Relaxed structures: P-3m1 Sc2C(0001) on P4/mmm BaNb7O9(001)

9 cells of Sc2C(0001) on 5 of BaNb7O9(001), with [1-100] along [110]; the film is strained by +3.0% and −0.9% in the plane and +0.3% along its normal. The learned potential PET-MAD placed the film on the substrate, for up to three pairs of terminations. DFT then relaxed up to 6 Å on each side of the interface, with the rest of the substrate held and the rest of the film rigid, and the same atoms of each slab alone.

The interface (5 Ba, 27 C, 35 Nb, 45 O and 54 Sc atoms), relaxed in r2SCAN+rVV10:
166
Lattice="4.1912 4.1912 0 -12.5736 8.3824 0 0 0 40.32" pbc="T T F"
O -2.102 2.096 7.291
O 2.09 2.096 7.291
O -6.293 6.287 7.291
O -2.102 6.287 7.291
O -6.293 10.478 7.291
Ba 0.002 0.002 7.397
Ba -4.19 4.193 7.397
Ba 0.002 4.193 7.397
Ba -8.381 8.384 7.397
Ba -4.19 8.384 7.397
O 0 2.099 9.227
O -2.097 4.191 9.227
O 2.094 4.191 9.227
O -8.383 6.29 9.227
O -4.192 6.29 9.227
O 0 6.29 9.227
O -10.48 8.383 9.227
O -6.289 8.383 9.227
O -2.098 8.383 9.227
O -8.383 10.481 9.227
Nb -2.095 2.097 9.338
Nb 2.096 2.097 9.338
Nb -6.287 6.288 9.338
Nb -2.095 6.288 9.338
Nb -6.287 10.479 9.338
Nb 0 2.093 11.333
Nb -6.285 4.19 11.334
Nb -2.094 4.189 11.334
Nb 2.098 4.189 11.334
Nb -8.383 6.285 11.333
Nb -4.192 6.285 11.333
Nb -0.001 6.285 11.333
Nb -10.476 8.381 11.334
Nb -6.285 8.381 11.334
Nb -8.383 10.476 11.333
O -4.191 4.19 11.419
O 0.001 4.19 11.419
O 4.192 4.19 11.419
O -8.382 8.381 11.419
O -4.191 8.381 11.419
Nb -2.093 2.096 13.46
O 0.001 2.095 13.464
Nb 2.098 2.097 13.46
O -2.103 4.19 13.465
O 2.099 4.19 13.466
O -8.381 6.282 13.459
Nb -6.28 6.293 13.468
O -4.19 6.29 13.475
Nb -2.101 6.283 13.462
O 0.001 6.286 13.455
O -10.48 8.381 13.457
O -6.282 8.382 13.477
O -2.098 8.382 13.46
O -8.382 10.473 13.466
Nb -6.289 10.471 13.462
O -0.001 0.002 15.489
O -4.189 4.197 15.489
O 0.002 4.191 15.489
O -8.377 8.385 15.493
O -4.193 8.381 15.499
Nb -0.008 2.102 15.576
Nb -6.284 4.196 15.562
Nb -2.093 4.191 15.584
Nb 2.101 4.181 15.581
Nb -8.379 6.29 15.559
Nb -4.206 6.29 15.605
Nb 0.006 6.289 15.556
Nb -10.476 8.39 15.559
Nb -6.285 8.368 15.609
Nb -8.385 10.481 15.586
Nb -2.109 2.094 17.516
Nb -6.321 6.253 17.527
Nb -2.063 6.301 17.503
Nb -10.487 10.463 17.518
Nb -6.27 10.512 17.503
O -0.02 2.143 17.713
O -6.275 4.183 17.683
O -2.152 4.212 17.705
O 2.141 4.173 17.718
O 0.017 6.234 17.667
O -8.389 6.292 17.68
O -10.526 8.398 17.669
O -8.363 10.426 17.711
O -4.201 6.308 17.755
O -6.275 8.375 17.761
Sc -0.477 2.676 19.823
Sc 2.725 3.676 19.819
Sc -2.865 4.938 19.796
Sc 0.293 5.957 19.818
Sc -8.5 6.412 19.829
Sc -5.118 7.407 19.763
Sc -1.929 8.23 19.83
Sc -10.764 8.631 19.82
Sc -7.584 9.657 19.794
C -6.567 5.965 20.877
C 1.329 2.215 20.987
C -4.258 3.616 20.969
C -1.006 4.523 20.988
C 2.259 5.471 20.998
C -3.344 6.877 21.012
C -8.911 8.274 20.967
C -5.653 9.186 21.009
C -8.007 11.524 20.99
Sc -0.065 0.819 22.236
Sc -2.4 3.128 22.24
Sc 0.866 4.082 22.234
Sc -4.728 5.497 22.208
Sc -7.031 7.801 22.209
Sc -3.797 8.732 22.23
Sc -9.399 10.131 22.237
Sc -1.499 6.381 22.254
Sc -6.15 11.03 22.255
Sc 1.257 2.158 25.214
Sc -4.332 3.555 25.214
Sc -1.072 4.487 25.214
Sc 2.188 5.418 25.214
Sc -6.66 5.884 25.214
Sc -3.4 6.815 25.214
Sc -8.988 8.212 25.214
Sc -5.729 9.144 25.214
Sc -8.057 11.472 25.214
C -0.141 0.757 26.442
C -2.469 3.086 26.442
C 0.791 4.017 26.442
C -4.797 5.414 26.442
C -1.538 6.346 26.442
C -7.126 7.743 26.442
C -3.866 8.674 26.442
C -9.454 10.071 26.442
C -6.194 11.002 26.442
Sc -0.61 2.618 27.669
Sc 2.65 3.55 27.669
Sc -2.938 4.947 27.669
Sc 0.322 5.878 27.669
Sc -8.526 6.344 27.669
Sc -5.266 7.275 27.669
Sc -2.007 8.207 27.669
Sc -10.855 8.672 27.669
Sc -7.595 9.604 27.669
Sc 1.32 2.168 30.679
Sc -4.268 3.565 30.679
Sc -1.008 4.497 30.679
Sc 2.251 5.428 30.679
Sc -6.597 5.894 30.679
Sc -3.337 6.825 30.679
Sc -8.925 8.222 30.679
Sc -5.665 9.153 30.679
Sc -7.994 11.482 30.679
C -0.082 0.764 31.946
C -2.41 3.092 31.946
C 0.85 4.023 31.946
C -4.739 5.421 31.946
C -1.479 6.352 31.946
C -7.067 7.749 31.946
C -3.807 8.68 31.946
C -9.396 10.077 31.946
C -6.136 11.009 31.946
Sc -0.546 2.629 33.09
Sc 2.714 3.56 33.09
Sc -2.874 4.957 33.09
Sc 0.386 5.889 33.09
Sc -8.462 6.354 33.09
Sc -5.203 7.286 33.09
Sc -1.943 8.217 33.09
Sc -10.791 8.683 33.09
Sc -7.531 9.614 33.09

The strained slab of P-3m1 Sc2C(0001) alone (27 C and 54 Sc atoms), relaxed in r2SCAN+rVV10:
81
Lattice="4.1912 4.1912 0 -12.5736 8.3824 0 0 0 26.88" pbc="T T F"
Sc -0.425 2.475 6.811
Sc 2.834 3.406 6.811
Sc -2.754 4.803 6.811
Sc 0.506 5.735 6.811
Sc -8.342 6.2 6.811
Sc -5.082 7.132 6.811
Sc -1.822 8.063 6.811
Sc -10.671 8.529 6.811
Sc -7.411 9.46 6.811
C 1.444 2.015 7.883
C -4.144 3.412 7.883
C -0.884 4.344 7.883
C 2.376 5.275 7.883
C -6.472 5.741 7.883
C -3.212 6.672 7.883
C -8.801 8.069 7.883
C -5.541 9.001 7.883
C -7.869 11.329 7.883
Sc 0.042 0.608 9.218
Sc -2.287 2.936 9.218
Sc 0.973 3.868 9.218
Sc -4.615 5.265 9.218
Sc -1.355 6.196 9.218
Sc -6.944 7.593 9.218
Sc -3.684 8.524 9.218
Sc -9.272 9.921 9.218
Sc -6.012 10.853 9.218
Sc 1.406 1.903 12.183
Sc -4.183 3.3 12.183
Sc -0.923 4.231 12.183
Sc 2.337 5.163 12.183
Sc -6.511 5.628 12.183
Sc -3.251 6.56 12.183
Sc -8.839 7.957 12.183
Sc -5.58 8.888 12.183
Sc -7.908 11.216 12.183
C 0.009 0.502 13.411
C -2.32 2.83 13.411
C 0.94 3.761 13.411
C -4.648 5.159 13.411
C -1.389 6.09 13.411
C -6.977 7.487 13.411
C -3.717 8.418 13.411
C -9.305 9.815 13.411
C -6.045 10.747 13.411
Sc -0.461 2.363 14.638
Sc 2.799 3.294 14.638
Sc -2.789 4.691 14.638
Sc 0.471 5.622 14.638
Sc -8.377 6.088 14.638
Sc -5.117 7.019 14.638
Sc -1.858 7.951 14.638
Sc -10.706 8.416 14.638
Sc -7.446 9.348 14.638
Sc 1.469 1.912 17.648
Sc -4.119 3.31 17.648
Sc -0.859 4.241 17.648
Sc 2.4 5.172 17.648
Sc -6.448 5.638 17.648
Sc -3.188 6.569 17.648
Sc -8.776 7.966 17.648
Sc -5.516 8.898 17.648
Sc -7.845 11.226 17.648
C 0.067 0.508 18.915
C -2.261 2.837 18.915
C 0.999 3.768 18.915
C -4.59 5.165 18.915
C -1.33 6.096 18.915
C -6.918 7.493 18.915
C -3.658 8.425 18.915
C -9.246 9.822 18.915
C -5.987 10.753 18.915
Sc -0.397 2.373 20.059
Sc 2.863 3.305 20.059
Sc -2.725 4.702 20.059
Sc 0.535 5.633 20.059
Sc -8.313 6.099 20.059
Sc -5.054 7.03 20.059
Sc -1.794 7.962 20.059
Sc -10.642 8.427 20.059
Sc -7.382 9.359 20.059

The interface (5 Ba, 27 C, 35 Nb, 45 O and 54 Sc atoms), relaxed in r2SCAN+rVV10:
166
Lattice="4.1912 4.1912 0 -12.5736 8.3824 0 0 0 40.32" pbc="T T F"
O -0.006 2.095 6.725
O -2.107 4.196 6.723
O 2.085 4.196 6.723
O -8.388 6.286 6.725
O -4.197 6.286 6.725
O -0.006 6.286 6.725
O -10.489 8.387 6.723
O -6.298 8.387 6.723
O -2.107 8.387 6.723
O -8.388 10.477 6.725
Nb -2.097 2.106 6.854
Nb 2.094 2.106 6.854
Nb -6.288 6.297 6.854
Nb -2.097 6.297 6.854
Nb -6.288 10.488 6.854
Nb -0.006 2.099 8.754
Nb -2.098 4.183 8.754
Nb 2.093 4.183 8.754
Nb -8.388 6.29 8.754
Nb -4.197 6.29 8.754
Nb -0.006 6.29 8.754
Nb -10.481 8.374 8.754
Nb -6.289 8.374 8.754
Nb -2.098 8.374 8.754
Nb -8.388 10.481 8.754
O -0.004 0.003 8.92
O -4.195 4.194 8.92
O -0.004 4.194 8.92
O -8.386 8.386 8.92
O -4.195 8.386 8.92
O -0.005 2.096 10.943
O -2.106 4.196 10.943
O 2.086 4.196 10.943
O -8.387 6.287 10.943
O -4.196 6.287 10.943
O -0.004 6.287 10.943
O -10.488 8.387 10.943
O -6.297 8.387 10.943
O -2.106 8.387 10.943
O -8.387 10.478 10.943
Nb -2.098 2.099 10.977
Nb 2.093 2.099 10.977
Nb -6.289 6.29 10.977
Nb -2.098 6.29 10.977
Nb -6.289 10.481 10.977
Nb -0.012 2.092 13.044
O -4.196 4.193 13.016
O -0.008 4.191 13.01
Nb 2.084 4.19 13.045
O 4.182 4.192 13.008
Nb -4.194 6.289 13.047
O -8.388 8.386 13.017
Nb -6.292 8.386 13.048
O -4.196 8.385 13.013
Nb -8.386 10.482 13.048
Nb -2.101 4.194 13.051
Nb -8.389 6.29 13.054
Nb -0.01 6.288 13.052
Nb -10.484 8.379 13.051
Nb -2.101 8.381 13.054
Nb -2.12 2.084 15.023
Nb 2.082 2.084 15.02
Nb -6.305 6.276 15.012
Nb -2.076 6.3 15.019
Nb -6.282 10.507 15.017
O -0.016 2.08 15.161
O -2.087 4.192 15.166
O 2.066 4.182 15.167
O -8.387 6.29 15.175
O -4.194 6.29 15.153
O -0.006 6.291 15.178
O -10.481 8.388 15.175
O -6.289 8.389 15.154
O -2.103 8.385 15.178
O -8.388 10.499 15.162
Ba -0.03 4.042 17.045
Ba 4.062 4.196 17.044
Ba -4.079 4.301 17.025
Ba -4.271 8.294 17.003
Ba -8.281 8.498 17.006
O -0.389 2.641 19.333
O 2.879 3.583 19.346
O -2.929 4.743 19.389
O -5.116 7.219 19.358
O -7.599 9.393 19.398
Sc 1.416 2.379 20.346
Sc -1.587 1.189 20.364
Sc -1.115 4.339 20.438
Sc -6.4 5.942 20.445
Sc -3.35 6.634 20.367
Sc -5.715 8.981 20.39
Sc -7.996 11.225 20.422
Sc -4.109 3.538 20.555
Sc -8.804 8.22 20.563
C 0.015 0.708 21.749
C 0.939 3.974 21.744
C -1.407 6.27 21.711
C -3.72 8.621 21.676
C -6.071 10.927 21.714
C -2.333 3.036 21.784
C -4.678 5.348 21.759
C -6.991 7.658 21.768
C -9.305 10.006 21.777
Sc -0.422 2.573 22.922
Sc 2.807 3.531 22.917
Sc 0.468 5.8 22.858
Sc -8.405 6.24 22.863
Sc -5.096 7.239 22.935
Sc -1.905 8.128 22.856
Sc -10.733 8.618 22.854
Sc -2.778 4.911 22.972
Sc -7.436 9.564 22.974
Sc -0.047 0.653 25.958
Sc -2.376 2.981 25.958
Sc 0.884 3.912 25.958
Sc -4.704 5.309 25.958
Sc -1.444 6.241 25.958
Sc -7.033 7.638 25.958
Sc -3.773 8.569 25.958
Sc -9.361 9.966 25.958
Sc -6.101 10.898 25.958
C -0.513 2.511 27.186
C 2.747 3.443 27.186
C -2.842 4.84 27.186
C 0.418 5.771 27.186
C -8.43 6.237 27.186
C -5.17 7.168 27.186
C -1.91 8.1 27.186
C -10.758 8.565 27.186
C -7.498 9.497 27.186
Sc 1.346 2.044 28.414
Sc -4.242 3.441 28.414
Sc -0.982 4.372 28.414
Sc 2.278 5.304 28.414
Sc -6.571 5.769 28.414
Sc -3.311 6.701 28.414
Sc -8.899 8.098 28.414
Sc -5.639 9.029 28.414
Sc -7.968 11.358 28.414
Sc 0.016 0.662 31.424
Sc -2.313 2.991 31.424
Sc 0.947 3.922 31.424
Sc -4.641 5.319 31.424
Sc -1.381 6.251 31.424
Sc -6.969 7.648 31.424
Sc -3.709 8.579 31.424
Sc -9.298 9.976 31.424
Sc -6.038 10.907 31.424
C -0.454 2.518 32.691
C 2.805 3.449 32.691
C -2.783 4.846 32.691
C 0.477 5.777 32.691
C -8.371 6.243 32.691
C -5.111 7.175 32.691
C -1.852 8.106 32.691
C -10.7 8.572 32.691
C -7.44 9.503 32.691
Sc 1.41 2.054 33.835
Sc -4.178 3.451 33.835
Sc -0.918 4.383 33.835
Sc 2.341 5.314 33.835
Sc -6.507 5.78 33.835
Sc -3.247 6.711 33.835
Sc -8.835 8.108 33.835
Sc -5.575 9.04 33.835
Sc -7.904 11.368 33.835
